Relaxed structures from a DFT study of the aqueous equilibrium [Hg(H2O)6]²⁺ + NO3⁻ ⇌ [Hg(NO3)(H2O)5]⁺ + H2O; ligand, in any protonation state: nitrate

They can include metastable forms and fragments. Learned potentials proposed many of the starting structures.

A dissolved species (8 H, 1 Hg, 1 N and 7 O atoms, charge +1, singlet), relaxed in B3LYP-D4 in a continuum of water:
17
pbc="F F F"
Hg -0.183 -0.054 -0.079
O 1.195 -1.855 -0.53
N 2.404 -1.479 -0.301
O 2.598 -0.317 0.097
O 3.318 -2.282 -0.482
O -0.051 2.233 0.53
O -0.282 -0.633 2.237
O -2.534 -0.144 -0.323
O 0.124 0.704 -2.326
H -2.907 0.745 -0.189
H 0.04 2.31 1.495
H 0.069 -1.532 2.357
H 0.268 -0.064 -2.906
H -1.211 -0.685 2.522
H -0.691 1.119 -2.656
H 0.764 2.621 0.168
H -2.919 -0.687 0.386

A dissolved species (10 H, 1 Hg, 1 N and 8 O atoms, charge +1, singlet), relaxed in B3LYP-D4 in a continuum of water:
20
pbc="F F F"
Hg 0.39 -0.17 0.259
O -0.397 1.297 -1.621
N -1.582 1.302 -2.066
O -2.019 2.317 -2.624
O -2.301 0.282 -1.945
O -1.531 0.717 1.441
O -0.956 -1.782 -0.799
O 2.332 -0.595 -1.1
O 1.551 1.739 1.088
O 1.327 -1.445 2.062
H 1.075 2.547 0.83
H -1.51 -2.238 -0.144
H 2.676 -1.484 -0.911
H -2.316 0.555 0.89
H 1.161 -0.984 2.902
H 2.069 -0.622 -2.036
H 0.859 -2.293 2.146
H 2.417 1.806 0.651
H -1.559 -1.157 -1.275
H -1.686 0.206 2.253

A dissolved species (6 H, 1 Hg, 1 N and 6 O atoms, charge +1, singlet), relaxed in B3LYP-D4 in a continuum of water:
14
pbc="F F F"
Hg -0.131 -0.196 0.073
O -2.278 -0.4 -0.292
N -2.59 0.108 -1.454
O -1.689 0.597 -2.142
O -3.766 0.068 -1.79
O 1.148 -2.127 0.413
O 1.654 0.679 -1.101
O 0.578 0.834 2.061
H 2.353 0.981 -0.495
H 1.86 -1.946 1.052
H 1.044 1.662 1.852
H -0.184 1.101 2.604
H 1.385 1.469 -1.602
H 0.614 -2.831 0.821

A dissolved species (10 H, 1 Hg, 1 N and 8 O atoms, charge +1, singlet), relaxed in B3LYP-D4 in a continuum of water:
20
pbc="F F F"
Hg 0.101 0.096 0.457
O -1.075 1.525 -1.217
N -1.263 1.154 -2.413
O -1.74 1.951 -3.228
O -0.963 -0.016 -2.756
O -1.574 0.737 2.035
O -1.324 -1.622 -0.451
O 1.595 -0.374 -1.378
O 1.296 2.054 1.105
O 1.251 -1.28 2.058
H 2 1.819 1.734
H -1.312 -1.328 -1.387
H 1.991 -1.254 -1.265
H -2.299 0.089 2.024
H 0.669 -2.005 2.341
H 0.959 -0.469 -2.114
H 2.004 -1.718 1.626
H 1.761 2.421 0.334
H -0.862 -2.477 -0.442
H -1.215 0.698 2.938

A dissolved species (10 H, 1 Hg, 1 N and 8 O atoms, charge +1, singlet), relaxed in B3LYP-D4 in a continuum of water:
20
pbc="F F F"
Hg 0.387 -0.171 0.262
O -0.4 1.285 -1.627
N -1.573 1.269 -2.1
O -2.009 2.272 -2.68
O -2.283 0.242 -1.983
O -1.526 0.733 1.445
O -0.953 -1.8 -0.778
O 2.324 -0.599 -1.106
O 1.582 1.712 1.098
O 1.306 -1.497 2.04
H 1.047 2.516 0.99
H -1.513 -2.242 -0.119
H 2.641 -1.503 -0.943
H -2.308 0.605 0.883
H 1.435 -0.938 2.825
H 2.061 -0.592 -2.042
H 0.666 -2.174 2.316
H 2.37 1.86 0.548
H -1.551 -1.186 -1.273
H -1.704 0.208 2.244

A dissolved species (6 H, 1 Hg, 1 N and 6 O atoms, charge +1, singlet), relaxed in B3LYP-D4 in a continuum of water:
14
pbc="F F F"
Hg -0.111 -0.164 0.079
O -2.257 -0.41 -0.295
N -2.57 0.098 -1.455
O -1.674 0.612 -2.132
O -3.741 0.034 -1.804
O 1.122 -2.129 0.419
O 1.661 0.7 -1.119
O 0.635 0.898 2.028
H 2.418 0.884 -0.536
H 1.729 -2.02 1.171
H 0.916 1.807 1.82
H -0.09 0.997 2.67
H 1.426 1.557 -1.516
H 0.536 -2.864 0.67

A dissolved species with 12 outer waters (32 H, 1 Hg, 1 N and 19 O atoms, charge +1, singlet), relaxed in B3LYP-D4 in a continuum of water:
53
pbc="F F F"
Hg 1.06 0.239 0.328
O 3.154 -1.188 -0.216
N 4.009 -1.562 0.643
O 4.443 -0.748 1.483
O 4.408 -2.735 0.633
O 1.711 2.55 0.889
O 1.27 -0.377 2.415
O -1.385 -0.307 0.717
O 0.966 0.659 -1.797
H -1.959 0.27 0.158
H 0.995 2.866 1.489
H 1.223 -1.387 2.462
H 0.137 0.246 -2.2
H 0.462 -0.019 2.871
H 0.861 1.659 -1.861
H 2.542 2.434 1.421
H -1.491 -0.007 1.647
O -1.191 -2.491 -0.944
H -1.908 -3.167 -0.904
H -1.36 -1.858 -0.211
O -2.75 1.132 -1.164
H -3.702 1.005 -1.292
H -2.298 0.611 -1.877
O -1.023 0.782 3.221
H -0.947 1.729 2.94
H -1.453 0.778 4.089
O 1.249 -2.993 2.405
H 1.235 -3.219 1.435
H 0.438 -3.376 2.772
O -3.139 -4.44 -0.939
H -4.042 -4.085 -0.969
H -3.124 -4.995 -0.142
O 0.805 3.29 -1.621
H 1.315 3.231 -0.784
H -0.113 3.454 -1.301
O 4.047 1.971 2.084
H 4.03 1.962 3.054
H 4.129 1.028 1.826
O 1.305 -3.401 -0.275
H 1.93 -2.678 -0.476
H 0.42 -3.08 -0.575
O -1.352 -1.06 -5.401
H -0.535 -0.834 -5.875
H -2.046 -0.568 -5.867
O -1.681 3.498 -0.392
H -2.286 4.232 -0.579
H -2.144 2.679 -0.702
O -1.216 -0.448 -2.731
H -1.257 -1.298 -2.223
H -1.266 -0.671 -3.692
O -0.629 3.243 2.129
H -0.749 4.062 2.633
H -1.097 3.382 1.266

A dissolved species with 12 outer waters (34 H, 1 Hg, 1 N and 20 O atoms, charge +1, singlet), relaxed in B3LYP-D4 in a continuum of water:
56
pbc="F F F"
Hg 0.577 -0.318 0.018
O 1.61 0.572 -3.351
N 0.422 0.929 -3.193
O -0.062 1.849 -3.863
O -0.295 0.33 -2.337
O -1.268 1.088 0.871
O -0.717 -2.166 -0.171
O 2.565 -1.622 -0.664
O 1.879 1.534 0.254
O 0.969 -1.163 2.365
H 1.477 2.3 -0.259
H -1.601 -1.902 0.198
H 2.608 -2.344 0.014
H -1.486 1.885 0.327
H 1.397 -0.374 2.768
H 2.346 -2.027 -1.537
H 0.09 -1.244 2.81
H 2.767 1.322 -0.151
H -0.843 -2.427 -1.128
H -1.106 1.389 1.799
O -2.985 1.168 -2.395
H -3.549 0.525 -1.903
H -2.096 0.759 -2.443
O -0.779 1.581 3.5
H -1.078 2.38 3.958
H 0.208 1.622 3.475
O 0.768 3.506 -1.107
H -0.214 3.423 -1.048
H 0.974 4.38 -0.744
O 4.138 0.602 -0.808
H 3.739 -0.3 -0.766
H 4.896 0.58 -0.205
O 1.893 1.357 3.01
H 1.999 1.581 2.056
H 2.672 1.708 3.467
O 2.414 -3.303 1.449
H 3.227 -3.441 1.958
H 1.921 -2.595 1.928
O -0.86 -2.872 -2.741
H -0.995 -3.825 -2.852
H 0.078 -2.709 -3.005
O 1.768 -2.204 -3.201
H 2.327 -2.592 -3.891
H 1.771 -1.233 -3.362
O -4.602 -0.658 -1.035
H -5.435 -0.253 -0.751
H -4.123 -0.869 -0.202
O -2.86 -1.075 1.058
H -2.391 -0.207 0.959
H -2.69 -1.301 1.994
O -1.523 -1.085 3.564
H -1.621 -1.475 4.446
H -1.393 -0.119 3.712
O -1.935 3.086 -0.837
H -2.435 2.469 -1.44
H -2.556 3.778 -0.567
